Relaxed structures from a DFT study of these cases:
- RuO4 adsorbed on a full inhibitor layer of HCOOH (bound by HCOOH → CHO2* + ½ H2; 5.6 per nm²) on bare TiN(100)
- the reaction [CO2]H* + RuO4 → [CO2]ORuO2(OH)* at a full inhibitor layer of HCOOH (bound by HCOOH → CHO2* + ½ H2; 5.6 per nm²) on bare TiN(100)
- the reaction RuO4 → RuO3* + O* at a full inhibitor layer of HCOOH (bound by HCOOH → CHO2* + ½ H2; 5.6 per nm²) on bare TiN(100)
- RuO4 adsorbed on a full inhibitor layer of HCOOH (bound by HCOOH → CHO2* + ½ H2; 5.6 per nm²), less one molecule per cell, on bare TiN(100)
- the reaction RuO4 → RuO3* + O* at a full inhibitor layer of HCOOH (bound by HCOOH → CHO2* + ½ H2; 5.6 per nm²), less one molecule per cell, on bare TiN(100)

They can include metastable forms and reference structures, such as a clean host or a free molecule. Learned potentials proposed many of the starting structures, and made any amorphous part.

A slab (C10H10N80O20Ti80), relaxed in r2SCAN+rVV10 with the first 80 atoms held:
200
Lattice="13.3585 0 0 0 13.3585 0 0 0 25" pbc="T T F"
N 0 0 6
N 6.679 0 6
Ti 4.676 0.668 6
Ti 11.355 0.668 6
N 2.672 1.336 6
N 9.351 1.336 6
Ti 0.668 2.004 6
Ti 7.347 2.004 6
N 5.343 2.672 6
N 12.023 2.672 6
Ti 3.34 3.34 6
Ti 10.019 3.34 6
N 1.336 4.008 6
N 8.015 4.008 6
Ti 6.011 4.676 6
Ti 12.691 4.676 6
N 4.008 5.343 6
N 10.687 5.343 6
Ti 2.004 6.011 6
Ti 8.683 6.011 6
N 0 6.679 6
N 6.679 6.679 6
Ti 4.676 7.347 6
Ti 11.355 7.347 6
N 2.672 8.015 6
N 9.351 8.015 6
Ti 0.668 8.683 6
Ti 7.347 8.683 6
N 5.343 9.351 6
N 12.023 9.351 6
Ti 3.34 10.019 6
Ti 10.019 10.019 6
N 1.336 10.687 6
N 8.015 10.687 6
Ti 6.011 11.355 6
Ti 12.691 11.355 6
N 4.008 12.023 6
N 10.687 12.023 6
Ti 2.004 12.691 6
Ti 8.683 12.691 6
Ti 0 0 8.112
Ti 6.679 0 8.112
N 4.676 0.668 8.112
N 11.355 0.668 8.112
Ti 2.672 1.336 8.112
Ti 9.351 1.336 8.112
N 0.668 2.004 8.112
N 7.347 2.004 8.112
Ti 5.343 2.672 8.112
Ti 12.023 2.672 8.112
N 3.34 3.34 8.112
N 10.019 3.34 8.112
Ti 1.336 4.008 8.112
Ti 8.015 4.008 8.112
N 6.011 4.676 8.112
N 12.691 4.676 8.112
Ti 4.008 5.343 8.112
Ti 10.687 5.343 8.112
N 2.004 6.011 8.112
N 8.683 6.011 8.112
Ti 0 6.679 8.112
Ti 6.679 6.679 8.112
N 4.676 7.347 8.112
N 11.355 7.347 8.112
Ti 2.672 8.015 8.112
Ti 9.351 8.015 8.112
N 0.668 8.683 8.112
N 7.347 8.683 8.112
Ti 5.343 9.351 8.112
Ti 12.023 9.351 8.112
N 3.34 10.019 8.112
N 10.019 10.019 8.112
Ti 1.336 10.687 8.112
Ti 8.015 10.687 8.112
N 6.011 11.355 8.112
N 12.691 11.355 8.112
Ti 4.008 12.023 8.112
Ti 10.687 12.023 8.112
N 2.004 12.691 8.112
N 8.683 12.691 8.112
Ti 4.669 0.666 10.219
Ti 11.353 0.664 10.215
N 2.671 1.34 10.25
N 9.351 1.332 10.25
Ti 0.67 2.008 10.215
Ti 7.353 2.005 10.219
Ti 3.351 3.346 10.222
Ti 10.025 3.337 10.22
Ti 6.024 4.672 10.222
Ti 12.695 4.68 10.235
Ti 2.009 6.011 10.225
Ti 8.69 6.014 10.23
Ti 11.362 7.344 10.236
Ti 4.674 7.352 10.226
Ti 0.663 8.687 10.234
Ti 7.347 8.678 10.226
Ti 3.334 10.016 10.228
Ti 10.014 10.019 10.226
Ti 6 11.357 10.221
Ti 12.686 11.351 10.237
Ti 1.996 12.694 10.223
Ti 8.672 12.684 10.222
N 6.673 0.002 10.251
N 13.355 -0.001 10.255
N 5.349 2.669 10.252
N 12.026 2.673 10.25
N 1.341 4.01 10.254
N 8.024 4.008 10.255
N 4.017 5.346 10.254
N 10.692 5.342 10.26
N 0.005 6.68 10.263
N 6.681 6.678 10.257
N 2.668 8.016 10.259
N 9.354 8.015 10.259
N 5.342 9.352 10.257
N 12.019 9.351 10.263
N 1.331 10.69 10.262
N 8.007 10.684 10.254
N 3.999 12.022 10.254
N 10.682 12.021 10.255
N 11.348 0.661 12.246
N 0.674 2.012 12.246
N 4.645 0.662 12.285
N 7.376 2.009 12.289
N 10.039 3.308 12.287
N 3.381 3.352 12.285
N 6.039 4.649 12.29
N 2.027 5.988 12.289
N 8.679 6.03 12.303
N 11.37 7.321 12.303
N 4.668 7.369 12.297
N 0.655 8.711 12.303
N 7.357 8.661 12.299
N 3.344 9.999 12.3
N 9.996 10.043 12.288
N 5.983 11.38 12.289
N 1.983 12.723 12.293
N 8.642 12.678 12.284
Ti 6.659 0.005 12.358
Ti 13.347 0.003 12.361
Ti 9.352 1.321 12.354
Ti 2.669 1.351 12.355
Ti 5.362 2.668 12.361
Ti 12.033 2.672 12.353
Ti 1.355 4.009 12.363
Ti 8.038 4.001 12.366
N 12.702 4.67 12.366
Ti 4.032 5.342 12.363
Ti 10.697 5.334 12.377
Ti 0.007 6.669 12.381
Ti 6.685 6.676 12.368
Ti 2.669 8.018 12.371
Ti 9.353 8.016 12.372
Ti 5.341 9.351 12.368
Ti 12.017 9.36 12.38
Ti 1.325 10.7 12.38
Ti 7.989 10.691 12.363
N 12.68 11.363 12.37
Ti 3.987 12.023 12.364
Ti 10.671 12.022 12.364
O 6.478 0.301 14.383
O 13.19 0.343 14.388
O 9.454 0.98 14.384
O 2.57 1.695 14.385
O 5.523 2.345 14.388
O 12.171 2.354 14.378
O 1.593 3.726 14.386
O 8.365 4.125 14.391
O 10.377 5.144 14.395
O 4.357 5.475 14.389
O 6.363 6.506 14.391
O 0.346 6.832 14.396
O 2.362 7.84 14.391
O 9.664 8.188 14.392
O 11.676 9.205 14.395
O 5.657 9.529 14.391
O 7.661 10.563 14.389
O 1.668 10.858 14.396
O 3.676 11.884 14.389
O 10.427 12.306 14.388
C 5.983 1.314 14.944
C 12.673 1.348 14.94
C 2.157 2.748 14.938
C 5.362 5.987 14.948
C 6.651 10.061 14.948
C 9.871 13.289 14.94
C 9.381 4.617 14.951
C 1.356 7.332 14.953
C 10.666 8.705 14.952
C 2.683 11.351 14.951
H 5.948 1.292 16.042
H 12.656 1.348 16.041
H 2.297 2.818 16.027
H 9.398 4.581 16.049
H 5.365 5.978 16.047
H 6.637 10.092 16.047
H 2.707 11.312 16.049
H 9.746 13.23 16.031
H 1.362 7.327 16.052
H 10.656 8.723 16.051

A slab (C10H10N80O24RuTi80, net moment 0.5 μB), relaxed in r2SCAN+rVV10 with the first 80 atoms held:
205
Lattice="13.3585 0 0 0 13.3585 0 0 0 25" pbc="T T F"
N 0 0 6
N 6.679 0 6
Ti 4.676 0.668 6
Ti 11.355 0.668 6
N 2.672 1.336 6
N 9.351 1.336 6
Ti 0.668 2.004 6
Ti 7.347 2.004 6
N 5.343 2.672 6
N 12.023 2.672 6
Ti 3.34 3.34 6
Ti 10.019 3.34 6
N 1.336 4.008 6
N 8.015 4.008 6
Ti 6.011 4.676 6
Ti 12.691 4.676 6
N 4.008 5.343 6
N 10.687 5.343 6
Ti 2.004 6.011 6
Ti 8.683 6.011 6
N 0 6.679 6
N 6.679 6.679 6
Ti 4.676 7.347 6
Ti 11.355 7.347 6
N 2.672 8.015 6
N 9.351 8.015 6
Ti 0.668 8.683 6
Ti 7.347 8.683 6
N 5.343 9.351 6
N 12.023 9.351 6
Ti 3.34 10.019 6
Ti 10.019 10.019 6
N 1.336 10.687 6
N 8.015 10.687 6
Ti 6.011 11.355 6
Ti 12.691 11.355 6
N 4.008 12.023 6
N 10.687 12.023 6
Ti 2.004 12.691 6
Ti 8.683 12.691 6
Ti 0 0 8.112
Ti 6.679 0 8.112
N 4.676 0.668 8.112
N 11.355 0.668 8.112
Ti 2.672 1.336 8.112
Ti 9.351 1.336 8.112
N 0.668 2.004 8.112
N 7.347 2.004 8.112
Ti 5.343 2.672 8.112
Ti 12.023 2.672 8.112
N 3.34 3.34 8.112
N 10.019 3.34 8.112
Ti 1.336 4.008 8.112
Ti 8.015 4.008 8.112
N 6.011 4.676 8.112
N 12.691 4.676 8.112
Ti 4.008 5.343 8.112
Ti 10.687 5.343 8.112
N 2.004 6.011 8.112
N 8.683 6.011 8.112
Ti 0 6.679 8.112
Ti 6.679 6.679 8.112
N 4.676 7.347 8.112
N 11.355 7.347 8.112
Ti 2.672 8.015 8.112
Ti 9.351 8.015 8.112
N 0.668 8.683 8.112
N 7.347 8.683 8.112
Ti 5.343 9.351 8.112
Ti 12.023 9.351 8.112
N 3.34 10.019 8.112
N 10.019 10.019 8.112
Ti 1.336 10.687 8.112
Ti 8.015 10.687 8.112
N 6.011 11.355 8.112
N 12.691 11.355 8.112
Ti 4.008 12.023 8.112
Ti 10.687 12.023 8.112
N 2.004 12.691 8.112
N 8.683 12.691 8.112
N 6.674 0.005 10.249
Ti 4.667 0.664 10.218
Ti 11.392 0.651 10.246
N 2.671 1.336 10.25
Ti 0.661 1.969 10.241
Ti 7.354 2.007 10.217
N 12.029 2.667 10.244
Ti 10.027 3.33 10.221
Ti 3.344 3.353 10.223
Ti 6.021 4.674 10.22
Ti 12.704 4.671 10.232
Ti 2 6.016 10.23
Ti 8.687 6.015 10.226
Ti 11.366 7.335 10.225
Ti 4.666 7.358 10.234
Ti 7.35 8.675 10.221
Ti 3.31 10.035 10.242
Ti 10.014 10.02 10.22
N 1.332 10.694 10.247
N 8.008 10.684 10.25
Ti 6.006 11.354 10.213
Ti 12.712 11.368 10.23
N 10.68 12.023 10.246
Ti 1.968 12.675 10.229
Ti 8.669 12.694 10.213
N 0 13.353 10.234
N 9.364 1.328 10.264
N 5.347 2.67 10.253
N 1.339 3.999 10.269
N 8.025 4.008 10.253
N 4.012 5.35 10.257
N 10.693 5.338 10.259
N 0.007 6.689 10.275
N 6.676 6.68 10.256
N 2.664 8.023 10.271
N 9.356 8.014 10.26
Ti 0.676 8.726 10.261
N 12.019 9.35 10.255
N 5.336 9.355 10.261
N 4 12.025 10.254
N 12.606 11.334 12.227
N 2.016 12.715 12.24
N 11.392 0.647 12.29
N 4.652 0.663 12.276
Ti 2.674 1.355 12.35
N 0.66 1.975 12.285
N 7.383 2.011 12.289
Ti 12.039 2.668 12.346
N 3.375 3.35 12.289
N 10.029 3.31 12.268
N 6.037 4.651 12.282
N 12.707 4.68 12.345
N 2.018 5.982 12.285
N 8.675 6.032 12.293
N 11.371 7.321 12.29
N 4.665 7.377 12.3
N 7.356 8.661 12.295
N 0.659 8.768 12.338
N 3.343 10.02 12.297
N 9.989 10.042 12.274
N 5.992 11.379 12.276
N 8.647 12.682 12.274
Ti 6.668 0.011 12.359
Ti 9.349 1.323 12.385
Ti 5.364 2.669 12.364
Ti 1.361 4.007 12.392
Ti 8.039 4 12.369
Ti 4.025 5.346 12.365
Ti 10.69 5.344 12.373
Ti 0.001 6.644 12.399
Ti 6.684 6.676 12.37
Ti 2.651 8.049 12.385
Ti 9.351 8.021 12.382
Ti 5.35 9.346 12.371
Ti 12.024 9.342 12.364
Ti 7.988 10.688 12.358
Ti 4.021 12.021 12.382
Ti 10.65 12.017 12.354
Ti 1.294 10.838 12.873
Ti 0.012 13.274 12.89
O 0.546 12.018 14.103
O 11.696 9.224 14.345
O 6.503 0.318 14.371
O 9.504 0.95 14.384
O 2.571 1.641 14.36
O 5.529 2.348 14.377
O 11.945 2.751 14.361
O 1.564 3.653 14.4
O 8.363 4.134 14.38
O 10.344 5.203 14.373
O 4.366 5.464 14.38
O 6.365 6.501 14.383
O 0.323 6.815 14.387
O 2.377 7.727 14.381
O 9.687 8.219 14.386
O 5.67 9.521 14.387
O 7.666 10.563 14.375
O 3.87 11.919 14.382
O 10.455 12.273 14.354
O 12.977 0.802 14.716
O 2.235 10.416 14.68
C 6.008 1.327 14.938
C 2.098 2.648 14.946
C 9.361 4.665 14.941
C 5.369 5.973 14.944
C 10.691 8.752 14.938
C 6.667 10.054 14.945
C 9.95 13.266 14.943
C 1.356 7.268 14.953
C 12.406 1.847 15.102
C 3.193 11.104 15.085
H 5.992 1.316 16.036
H 2.148 2.647 16.042
H 9.369 4.658 16.038
H 5.376 5.955 16.042
H 1.358 7.261 16.05
H 10.7 8.814 16.033
H 6.663 10.077 16.042
H 9.921 13.224 16.038
H 3.483 10.999 16.136
H 12.296 1.971 16.188
O 12.731 10.26 16.976
Ru 13.145 11.9 17.093
O 1.368 12.502 17.08
O 11.846 13 17.345

A slab (C10H10N80O24RuTi80), relaxed in r2SCAN+rVV10 with the first 80 atoms held:
205
Lattice="13.3585 0 0 0 13.3585 0 0 0 25" pbc="T T F"
N 0 0 6
N 6.679 0 6
Ti 4.676 0.668 6
Ti 11.355 0.668 6
N 2.672 1.336 6
N 9.351 1.336 6
Ti 0.668 2.004 6
Ti 7.347 2.004 6
N 5.343 2.672 6
N 12.023 2.672 6
Ti 3.34 3.34 6
Ti 10.019 3.34 6
N 1.336 4.008 6
N 8.015 4.008 6
Ti 6.011 4.676 6
Ti 12.691 4.676 6
N 4.008 5.343 6
N 10.687 5.343 6
Ti 2.004 6.011 6
Ti 8.683 6.011 6
N 0 6.679 6
N 6.679 6.679 6
Ti 4.676 7.347 6
Ti 11.355 7.347 6
N 2.672 8.015 6
N 9.351 8.015 6
Ti 0.668 8.683 6
Ti 7.347 8.683 6
N 5.343 9.351 6
N 12.023 9.351 6
Ti 3.34 10.019 6
Ti 10.019 10.019 6
N 1.336 10.687 6
N 8.015 10.687 6
Ti 6.011 11.355 6
Ti 12.691 11.355 6
N 4.008 12.023 6
N 10.687 12.023 6
Ti 2.004 12.691 6
Ti 8.683 12.691 6
Ti 0 0 8.112
Ti 6.679 0 8.112
N 4.676 0.668 8.112
N 11.355 0.668 8.112
Ti 2.672 1.336 8.112
Ti 9.351 1.336 8.112
N 0.668 2.004 8.112
N 7.347 2.004 8.112
Ti 5.343 2.672 8.112
Ti 12.023 2.672 8.112
N 3.34 3.34 8.112
N 10.019 3.34 8.112
Ti 1.336 4.008 8.112
Ti 8.015 4.008 8.112
N 6.011 4.676 8.112
N 12.691 4.676 8.112
Ti 4.008 5.343 8.112
Ti 10.687 5.343 8.112
N 2.004 6.011 8.112
N 8.683 6.011 8.112
Ti 0 6.679 8.112
Ti 6.679 6.679 8.112
N 4.676 7.347 8.112
N 11.355 7.347 8.112
Ti 2.672 8.015 8.112
Ti 9.351 8.015 8.112
N 0.668 8.683 8.112
N 7.347 8.683 8.112
Ti 5.343 9.351 8.112
Ti 12.023 9.351 8.112
N 3.34 10.019 8.112
N 10.019 10.019 8.112
Ti 1.336 10.687 8.112
Ti 8.015 10.687 8.112
N 6.011 11.355 8.112
N 12.691 11.355 8.112
Ti 4.008 12.023 8.112
Ti 10.687 12.023 8.112
N 2.004 12.691 8.112
N 8.683 12.691 8.112
Ti 4.67 0.667 10.219
Ti 11.354 0.664 10.215
Ti 0.669 2.008 10.214
Ti 7.353 2.005 10.218
Ti 3.352 3.347 10.218
Ti 10.026 3.337 10.221
Ti 6.023 4.672 10.221
Ti 12.694 4.68 10.231
Ti 2.008 6.011 10.222
Ti 8.689 6.014 10.23
Ti 11.36 7.343 10.234
Ti 4.675 7.352 10.225
Ti 0.661 8.687 10.234
Ti 7.348 8.678 10.226
Ti 3.333 10.016 10.228
Ti 10.014 10.02 10.225
Ti 6 11.358 10.221
Ti 12.685 11.35 10.234
Ti 1.996 12.693 10.22
Ti 8.672 12.684 10.222
N 6.674 0.002 10.253
N 2.672 1.34 10.251
N 9.351 1.331 10.251
N 5.349 2.669 10.254
N 12.026 2.673 10.254
N 1.34 4.01 10.256
N 8.024 4.008 10.255
N 4.016 5.346 10.254
N 10.691 5.341 10.262
N 0.004 6.68 10.264
N 6.681 6.678 10.259
N 2.668 8.015 10.26
N 9.354 8.015 10.26
N 5.342 9.352 10.258
N 12.018 9.351 10.264
N 1.331 10.689 10.262
N 8.007 10.684 10.256
N 3.998 12.023 10.255
N 10.682 12.021 10.256
N 13.355 13.357 10.253
N 11.349 0.661 12.245
N 0.673 2.011 12.238
N 4.644 0.662 12.29
N 7.377 2.01 12.284
N 10.04 3.307 12.287
N 3.383 3.352 12.277
N 6.039 4.649 12.288
N 2.026 5.988 12.284
N 8.677 6.03 12.301
N 11.369 7.32 12.302
N 4.666 7.369 12.296
N 0.653 8.71 12.301
N 7.356 8.661 12.298
N 3.345 9.997 12.296
N 9.995 10.043 12.29
N 5.983 11.381 12.287
N 1.982 12.723 12.283
N 8.642 12.678 12.284
Ti 6.66 0.003 12.368
Ti 13.35 0.002 12.366
Ti 9.353 1.322 12.359
Ti 2.669 1.357 12.358
Ti 5.363 2.666 12.37
Ti 12.035 2.667 12.368
Ti 1.352 4.013 12.378
Ti 8.036 4.003 12.369
N 12.7 4.67 12.358
Ti 4.031 5.339 12.367
Ti 10.697 5.333 12.382
Ti 0.005 6.673 12.384
Ti 6.683 6.677 12.375
Ti 2.671 8.015 12.377
Ti 9.352 8.014 12.376
Ti 5.339 9.352 12.372
Ti 12.015 9.359 12.384
Ti 1.323 10.694 12.384
Ti 7.992 10.689 12.368
N 12.68 11.361 12.364
Ti 3.985 12.027 12.368
Ti 10.67 12.023 12.37
O 1.567 3.723 14.341
O 6.51 0.322 14.381
O 13.214 0.332 14.375
O 9.465 0.988 14.378
O 2.544 1.698 14.377
O 12.19 2.334 14.38
O 5.54 2.353 14.384
O 8.359 4.129 14.384
O 10.366 5.151 14.39
O 4.356 5.47 14.378
O 6.359 6.499 14.388
O 0.347 6.829 14.387
O 2.36 7.834 14.385
O 9.666 8.183 14.388
O 11.677 9.195 14.39
O 5.654 9.532 14.384
O 7.658 10.561 14.384
O 1.659 10.865 14.387
O 3.657 11.894 14.366
O 10.438 12.316 14.383
C 12.704 1.333 14.947
C 5.36 5.972 14.947
C 6.647 10.064 14.948
C 2.657 11.387 14.948
C 9.896 13.305 14.941
C 6.047 1.347 14.951
C 2.05 2.726 14.957
C 9.367 4.631 14.95
C 1.359 7.32 14.951
C 10.672 8.69 14.953
H 3.419 0.727 15.635
H 12.72 1.331 16.046
H 6.076 1.36 16.047
H 9.373 4.611 16.048
H 5.365 5.947 16.045
H 1.37 7.297 16.048
H 6.628 10.098 16.045
H 2.662 11.419 16.043
H 9.799 13.26 16.035
H 10.67 8.693 16.05
O 1.97 2.797 16.257
O 3.54 0.437 16.559
Ru 2.452 1.515 17.655
O 1.038 0.665 18.04
O 3.439 2.333 18.755

A slab (C10H10N80O24RuTi80, net moment 0.5 μB), relaxed in r2SCAN+rVV10 with the first 80 atoms held:
205
Lattice="13.3585 0 0 0 13.3585 0 0 0 25" pbc="T T F"
N 0 0 6
N 6.679 0 6
Ti 4.676 0.668 6
Ti 11.355 0.668 6
N 2.672 1.336 6
N 9.351 1.336 6
Ti 0.668 2.004 6
Ti 7.347 2.004 6
N 5.343 2.672 6
N 12.023 2.672 6
Ti 3.34 3.34 6
Ti 10.019 3.34 6
N 1.336 4.008 6
N 8.015 4.008 6
Ti 6.011 4.676 6
Ti 12.691 4.676 6
N 4.008 5.343 6
N 10.687 5.343 6
Ti 2.004 6.011 6
Ti 8.683 6.011 6
N 0 6.679 6
N 6.679 6.679 6
Ti 4.676 7.347 6
Ti 11.355 7.347 6
N 2.672 8.015 6
N 9.351 8.015 6
Ti 0.668 8.683 6
Ti 7.347 8.683 6
N 5.343 9.351 6
N 12.023 9.351 6
Ti 3.34 10.019 6
Ti 10.019 10.019 6
N 1.336 10.687 6
N 8.015 10.687 6
Ti 6.011 11.355 6
Ti 12.691 11.355 6
N 4.008 12.023 6
N 10.687 12.023 6
Ti 2.004 12.691 6
Ti 8.683 12.691 6
Ti 0 0 8.112
Ti 6.679 0 8.112
N 4.676 0.668 8.112
N 11.355 0.668 8.112
Ti 2.672 1.336 8.112
Ti 9.351 1.336 8.112
N 0.668 2.004 8.112
N 7.347 2.004 8.112
Ti 5.343 2.672 8.112
Ti 12.023 2.672 8.112
N 3.34 3.34 8.112
N 10.019 3.34 8.112
Ti 1.336 4.008 8.112
Ti 8.015 4.008 8.112
N 6.011 4.676 8.112
N 12.691 4.676 8.112
Ti 4.008 5.343 8.112
Ti 10.687 5.343 8.112
N 2.004 6.011 8.112
N 8.683 6.011 8.112
Ti 0 6.679 8.112
Ti 6.679 6.679 8.112
N 4.676 7.347 8.112
N 11.355 7.347 8.112
Ti 2.672 8.015 8.112
Ti 9.351 8.015 8.112
N 0.668 8.683 8.112
N 7.347 8.683 8.112
Ti 5.343 9.351 8.112
Ti 12.023 9.351 8.112
N 3.34 10.019 8.112
N 10.019 10.019 8.112
Ti 1.336 10.687 8.112
Ti 8.015 10.687 8.112
N 6.011 11.355 8.112
N 12.691 11.355 8.112
Ti 4.008 12.023 8.112
Ti 10.687 12.023 8.112
N 2.004 12.691 8.112
N 8.683 12.691 8.112
Ti 4.67 0.667 10.219
Ti 11.354 0.664 10.215
Ti 0.669 2.008 10.214
Ti 7.353 2.005 10.218
Ti 3.352 3.346 10.218
Ti 10.026 3.336 10.221
Ti 6.024 4.672 10.221
Ti 12.694 4.68 10.23
Ti 2.008 6.01 10.222
Ti 8.689 6.014 10.229
Ti 11.36 7.344 10.234
Ti 4.675 7.352 10.225
Ti 0.662 8.688 10.234
Ti 7.349 8.678 10.226
Ti 3.333 10.016 10.228
Ti 10.014 10.02 10.225
Ti 6 11.358 10.22
Ti 12.686 11.351 10.233
Ti 1.996 12.693 10.22
Ti 8.672 12.684 10.222
N 6.674 0.002 10.254
N 2.672 1.341 10.252
N 9.351 1.331 10.251
N 5.35 2.669 10.254
N 12.026 2.673 10.254
N 1.341 4.01 10.257
N 8.024 4.008 10.255
N 4.017 5.346 10.254
N 10.691 5.341 10.262
N 0.004 6.68 10.264
N 6.681 6.678 10.259
N 2.668 8.015 10.26
N 9.354 8.015 10.26
N 5.342 9.352 10.258
N 12.018 9.351 10.264
N 1.331 10.689 10.262
N 8.006 10.684 10.256
N 3.998 12.023 10.255
N 10.682 12.021 10.256
N 13.355 13.357 10.253
N 11.35 0.661 12.244
N 0.673 2.011 12.236
N 4.644 0.662 12.289
N 7.377 2.01 12.284
N 10.041 3.307 12.287
N 3.384 3.353 12.275
N 6.039 4.649 12.288
N 2.027 5.987 12.282
N 8.678 6.031 12.301
N 11.369 7.32 12.301
N 4.667 7.37 12.296
N 0.653 8.71 12.301
N 7.356 8.661 12.298
N 3.345 9.997 12.296
N 9.995 10.043 12.289
N 5.983 11.381 12.286
N 1.982 12.723 12.283
N 8.642 12.678 12.284
Ti 6.66 0.003 12.369
Ti 13.35 0.001 12.368
Ti 9.353 1.322 12.359
Ti 2.669 1.357 12.362
Ti 5.364 2.666 12.371
Ti 12.035 2.667 12.37
Ti 1.352 4.014 12.384
Ti 8.036 4.003 12.37
N 12.701 4.67 12.358
Ti 4.031 5.338 12.367
Ti 10.697 5.333 12.382
Ti 0.005 6.672 12.384
Ti 6.683 6.677 12.375
Ti 2.671 8.016 12.377
Ti 9.352 8.014 12.377
Ti 5.339 9.352 12.372
Ti 12.015 9.359 12.384
Ti 1.323 10.694 12.386
Ti 7.992 10.69 12.369
N 12.68 11.361 12.365
Ti 3.985 12.027 12.37
Ti 10.67 12.022 12.37
O 1.569 3.724 14.336
O 6.508 0.321 14.379
O 13.216 0.333 14.373
O 9.464 0.987 14.377
O 2.544 1.698 14.369
O 12.193 2.334 14.379
O 5.54 2.352 14.382
O 8.361 4.129 14.383
O 10.367 5.152 14.389
O 4.356 5.469 14.376
O 6.359 6.498 14.387
O 0.347 6.828 14.385
O 2.361 7.833 14.383
O 9.666 8.183 14.387
O 11.678 9.195 14.389
O 5.656 9.532 14.383
O 7.659 10.561 14.383
O 1.657 10.869 14.387
O 3.657 11.893 14.362
O 10.437 12.316 14.382
C 12.712 1.335 14.947
C 5.361 5.97 14.947
C 6.648 10.063 14.947
C 2.655 11.393 14.948
C 9.893 13.304 14.941
C 6.042 1.343 14.951
C 2.058 2.729 14.958
C 9.368 4.631 14.95
C 1.359 7.317 14.95
C 10.672 8.69 14.952
H 3.43 0.723 15.629
H 12.737 1.336 16.046
H 6.064 1.354 16.047
H 9.375 4.612 16.047
H 5.366 5.942 16.044
H 1.372 7.292 16.047
H 10.671 8.692 16.05
H 6.631 10.095 16.044
H 2.658 11.434 16.042
H 9.794 13.258 16.034
O 1.994 2.804 16.251
O 3.559 0.432 16.55
Ru 2.479 1.515 17.659
O 1.048 0.685 18.046
O 3.459 2.337 18.767
